Relaxed structures: P63/mmc AuSn(0001) on P63/mmc BN(0001)

1 cell of AuSn(0001) on 3 of BN(0001), with [2-1-10] along [1-100]; the film is strained by +0.0% and +0.0% in the plane and +0.3% along its normal. The learned potential PET-MAD placed the film on the substrate, for up to three pairs of terminations. DFT then relaxed up to 6 Å on each side of the interface, with the rest of the substrate held and the rest of the film rigid, and the same atoms of each slab alone.

The strained slab of P63/mmc AuSn(0001) alone (5 Au and 5 Sn atoms), relaxed in r2SCAN+rVV10:
10
Lattice="0 4.3341 0 -3.7534 -2.1671 0 0 0 25.6" pbc="T T F"
Au -2.693 2.679 6.661
Sn -0.157 2.611 7.63
Au -2.17 1.781 9.362
Sn -0.951 -0.332 10.68
Au -2.226 1.942 12.145
Sn -3.477 -0.225 13.546
Au -2.228 1.943 14.952
Sn -0.976 -0.221 16.383
Au -2.227 1.949 17.83
Sn -3.477 -0.219 19.022

The interface (5 Au, 18 B, 18 N and 5 Sn atoms), relaxed in r2SCAN+rVV10:
46
Lattice="0 4.3341 0 -3.7534 -2.1671 0 0 0 46.08" pbc="T T F"
B -3.737 -0.722 6.82
N -3.737 0.723 6.819
N -1.235 0.723 6.819
B -2.486 1.445 6.82
N -2.486 2.89 6.819
B -1.234 3.612 6.82
B -1.261 0.713 10.143
N -2.512 1.436 10.143
N -0.01 1.436 10.143
B -2.512 2.88 10.143
B -0.01 2.88 10.143
N -1.261 3.603 10.143
N -2.502 -1.445 13.511
B -1.251 -0.722 13.511
N -1.251 0.722 13.511
B -2.502 1.445 13.511
B 0 1.445 13.511
N 0 2.889 13.511
B -2.502 -1.445 16.747
N -1.251 -0.722 16.747
B -1.251 0.722 16.747
N -2.502 1.445 16.747
N 0 1.445 16.747
B 0 2.889 16.747
N -3.753 0.714 20.087
N -1.251 0.714 20.086
B -2.502 1.436 20.087
B 0 1.437 20.086
N -2.502 2.881 20.087
B -1.251 3.604 20.086
B -1.262 0.691 23.414
N -2.514 1.413 23.412
N -0.012 1.414 23.411
B -2.514 2.858 23.416
B -0.011 2.858 23.412
N -1.262 3.581 23.411
Sn -2.519 2.843 26.844
Au -1.276 0.663 27.98
Sn -0.016 2.846 29.394
Au -1.24 0.724 30.833
Sn -2.49 2.891 32.224
Au -1.238 0.724 33.624
Sn -3.739 0.727 35.063
Au -1.237 0.729 36.423
Sn -2.497 2.89 38.061
Au -1.249 0.721 39.234

The strained slab of P63/mmc AuSn(0001) alone (5 Au and 5 Sn atoms), relaxed in r2SCAN+rVV10:
10
Lattice="0 4.3341 0 -3.7534 -2.1671 0 0 0 25.6" pbc="T T F"
Sn -2.531 2.818 6.602
Au -1.287 0.638 7.783
Sn -0.034 2.808 9.202
Au -1.266 0.671 10.64
Sn -2.514 2.84 12.033
Au -1.263 0.673 13.434
Sn -0.011 2.844 14.873
Au -1.262 0.679 16.233
Sn -2.522 2.84 17.87
Au -1.274 0.671 19.043
